Relaxed structures: F-43m InAs(110) on R-3m CuInO2(01-12)

3 cells of InAs(110) on 4 of CuInO2(01-12), with [001] along [01-1-1]; the film is strained by +2.2% and +0.1% in the plane and −0.6% along its normal. The learned potential PET-MAD placed the film on the substrate, for up to three pairs of terminations. DFT then relaxed up to 6 Å on each side of the interface, with the rest of the substrate held and the rest of the film rigid, and the same atoms of each slab alone.

The interface (33 As, 36 Cu, 69 In and 72 O atoms), relaxed in r2SCAN+rVV10:
210
Lattice="0 6.0915 0 -13.1971 0 0 0 0 60.48" pbc="T T F"
O -9.898 0.641 7.219
O -6.599 0.641 7.219
O -3.299 0.641 7.219
O 0 0.641 7.219
In -11.548 1.771 7.819
In -8.248 1.771 7.819
In -4.949 1.771 7.819
In -1.65 1.771 7.819
Cu -9.897 5.005 7.815
Cu -6.598 5.005 7.815
Cu -3.299 5.005 7.815
Cu 0.001 5.005 7.815
O -9.897 3.211 8.242
O -6.598 3.211 8.242
O -3.299 3.211 8.242
O 0.001 3.211 8.242
O -11.548 1.597 9.967
O -8.248 1.597 9.967
O -4.949 1.597 9.967
O -1.65 1.597 9.967
In -9.898 2.924 10.43
In -6.599 2.924 10.43
In -3.3 2.924 10.43
In 0 2.924 10.43
Cu -11.545 5.954 10.53
Cu -8.246 5.954 10.53
Cu -4.947 5.954 10.53
Cu -1.647 5.954 10.53
O -11.548 4.205 11.025
O -8.248 4.205 11.025
O -4.949 4.205 11.025
O -1.65 4.205 11.025
O -9.898 2.47 12.577
O -6.599 2.47 12.577
O -3.299 2.47 12.577
O 0 2.47 12.577
Cu -9.898 0.731 13.15
Cu -6.599 0.731 13.15
Cu -3.299 0.731 13.15
Cu 0 0.731 13.15
In -11.547 3.776 13.15
In -8.248 3.776 13.15
In -4.949 3.776 13.15
In -1.65 3.776 13.15
O -9.898 5.083 13.723
O -6.599 5.083 13.723
O -3.299 5.083 13.723
O 0 5.083 13.723
O -11.547 3.364 15.291
O -8.248 3.364 15.291
O -4.949 3.364 15.291
O -1.65 3.364 15.291
Cu -11.547 1.624 15.864
Cu -8.248 1.624 15.864
Cu -4.949 1.624 15.864
Cu -1.65 1.624 15.864
In -9.898 4.67 15.864
In -6.599 4.67 15.864
In -3.299 4.67 15.864
In 0 4.67 15.864
O -11.547 5.976 16.437
O -8.248 5.976 16.437
O -4.949 5.976 16.437
O -1.65 5.976 16.437
O -9.898 4.257 18.005
O -6.599 4.257 18.005
O -3.299 4.257 18.005
O 0 4.257 18.005
Cu -9.898 2.518 18.578
Cu -6.599 2.518 18.578
Cu -3.299 2.518 18.578
Cu 0 2.518 18.578
In -11.547 5.563 18.578
In -8.248 5.563 18.578
In -4.949 5.563 18.578
In -1.65 5.563 18.578
O -9.898 0.778 19.151
O -6.599 0.778 19.151
O -3.299 0.778 19.151
O 0 0.778 19.151
O -11.547 5.151 20.719
O -8.248 5.151 20.719
O -4.949 5.151 20.719
O -1.65 5.151 20.719
In -9.898 0.365 21.292
In -6.599 0.365 21.292
In -3.299 0.365 21.292
In 0 0.365 21.292
Cu -11.547 3.411 21.292
Cu -8.248 3.411 21.292
Cu -4.949 3.411 21.292
Cu -1.65 3.411 21.292
O -11.547 1.672 21.865
O -8.248 1.672 21.865
O -4.949 1.672 21.865
O -1.65 1.672 21.865
O -9.898 6.044 23.433
O -6.599 6.044 23.433
O -3.299 6.044 23.433
O 0 6.044 23.433
In -11.547 1.259 24.006
In -8.248 1.259 24.006
In -4.949 1.259 24.006
In -1.65 1.259 24.006
Cu -9.898 4.304 24.006
Cu -6.599 4.304 24.006
Cu -3.299 4.304 24.006
Cu 0 4.304 24.006
O -9.898 2.565 24.579
O -6.599 2.565 24.579
O -3.299 2.565 24.579
O 0 2.565 24.579
O -8.272 0.828 26.138
O -4.95 0.848 26.1
O -1.627 0.828 26.137
O -11.548 0.854 26.169
In -9.896 2.194 26.748
In -6.622 2.166 26.665
In -3.277 2.166 26.665
In -0.003 2.194 26.747
Cu -4.95 5.222 26.708
Cu -8.252 5.208 26.833
Cu -1.647 5.208 26.832
Cu -11.548 5.233 26.875
O -4.95 3.468 27.192
O -11.548 3.472 27.443
O -8.23 3.457 27.4
O -1.669 3.457 27.399
O -6.514 1.57 28.684
O -3.385 1.569 28.683
O -9.846 1.593 28.806
O -0.055 1.592 28.805
Cu -9.831 5.839 29.079
Cu -6.477 5.845 29.111
Cu -3.423 5.845 29.113
Cu -0.07 5.839 29.08
In -4.949 2.923 29.272
In -11.549 2.846 29.594
In -8.16 2.814 29.583
In -1.74 2.813 29.582
O -9.801 4.209 30.05
O -6.459 4.202 30.001
O -3.44 4.201 30.001
O -0.101 4.209 30.05
In -4.955 5.59 31.462
As -7.292 1.093 31.617
As -2.618 1.092 31.616
As -11.553 1.126 31.706
In -9.434 5.615 31.782
In -0.475 5.615 31.782
As -4.957 4.087 33.679
In -7.159 2.558 33.785
In -2.755 2.557 33.784
In -11.556 2.547 33.897
As -9.368 4.039 33.863
As -0.546 4.039 33.862
As -7.132 1.038 35.947
As -2.784 1.038 35.947
In -4.958 5.593 35.893
As -11.557 0.994 36.001
In -9.332 5.642 35.957
In -0.585 5.641 35.956
In -11.557 2.586 38.084
In -7.158 2.586 38.084
In -2.759 2.586 38.084
As -9.357 4.082 38.084
As -4.958 4.082 38.084
As -0.559 4.082 38.084
As -11.557 1.036 40.224
As -7.158 1.036 40.224
As -2.759 1.036 40.224
In -9.357 5.631 40.224
In -4.958 5.631 40.224
In -0.559 5.631 40.224
In -11.557 2.586 42.364
In -7.158 2.586 42.364
In -2.759 2.586 42.364
As -9.357 4.082 42.364
As -4.958 4.082 42.364
As -0.559 4.082 42.364
As -11.557 1.036 44.505
As -7.158 1.036 44.505
As -2.759 1.036 44.505
In -9.357 5.631 44.505
In -4.958 5.631 44.505
In -0.559 5.631 44.505
In -11.557 2.586 46.645
In -7.158 2.586 46.645
In -2.759 2.586 46.645
As -9.357 4.082 46.645
As -4.958 4.082 46.645
As -0.559 4.082 46.645
As -11.552 1.065 48.806
As -7.153 1.065 48.806
As -2.754 1.065 48.806
In -9.354 5.65 48.751
In -4.955 5.65 48.751
In -0.556 5.65 48.751
As -9.348 4.067 50.894
As -4.949 4.067 50.894
As -0.55 4.067 50.894
In -11.547 2.576 51.005
In -7.148 2.576 51.005
In -2.749 2.576 51.005
In -9.354 6.061 52.577
In -4.955 6.061 52.577
In -0.556 6.061 52.577
As -11.551 1.23 53.296
As -7.151 1.23 53.296
As -2.752 1.23 53.296

The strained slab of F-43m InAs(110) alone (33 As and 33 In atoms), relaxed in r2SCAN+rVV10:
66
Lattice="0 6.0915 0 -13.1971 0 0 0 0 35.84" pbc="T T F"
As -11.559 1.208 6.989
As -7.159 1.208 6.989
As -2.76 1.208 6.989
In -9.362 6.039 7.708
In -4.963 6.038 7.707
In -0.564 6.038 7.707
In -11.555 2.554 9.28
In -7.156 2.554 9.28
In -2.757 2.554 9.28
As -9.356 4.044 9.39
As -4.957 4.044 9.39
As -0.558 4.044 9.39
As -11.561 1.043 11.479
As -7.162 1.043 11.479
As -2.763 1.043 11.479
In -9.362 5.628 11.533
In -4.963 5.628 11.533
In -0.564 5.628 11.533
In -11.565 2.563 13.64
In -7.166 2.563 13.64
In -2.767 2.563 13.64
As -9.365 4.06 13.639
As -4.966 4.06 13.639
As -0.567 4.06 13.639
As -11.565 1.014 15.78
As -7.166 1.014 15.78
As -2.767 1.014 15.78
In -9.365 5.609 15.78
In -4.966 5.609 15.78
In -0.567 5.609 15.78
In -11.565 2.563 17.92
In -7.166 2.563 17.92
In -2.767 2.563 17.92
As -9.365 4.06 17.92
As -4.966 4.06 17.92
As -0.567 4.06 17.92
As -11.565 1.014 20.06
As -7.166 1.014 20.06
As -2.767 1.014 20.06
In -9.365 5.609 20.06
In -4.966 5.609 20.06
In -0.567 5.609 20.06
In -11.565 2.563 22.2
In -7.166 2.563 22.2
In -2.767 2.563 22.2
As -9.365 4.06 22.2
As -4.966 4.06 22.2
As -0.567 4.06 22.2
In -9.362 5.628 24.306
In -4.963 5.628 24.306
In -0.564 5.628 24.306
As -11.56 1.043 24.361
As -7.161 1.043 24.361
As -2.762 1.043 24.361
As -9.356 4.044 26.45
As -4.957 4.044 26.45
As -0.558 4.044 26.45
In -11.555 2.554 26.56
In -7.156 2.554 26.56
In -2.757 2.554 26.56
In -9.362 6.038 28.132
In -4.963 6.038 28.132
In -0.564 6.038 28.132
As -11.559 1.208 28.851
As -7.16 1.208 28.851
As -2.761 1.208 28.851
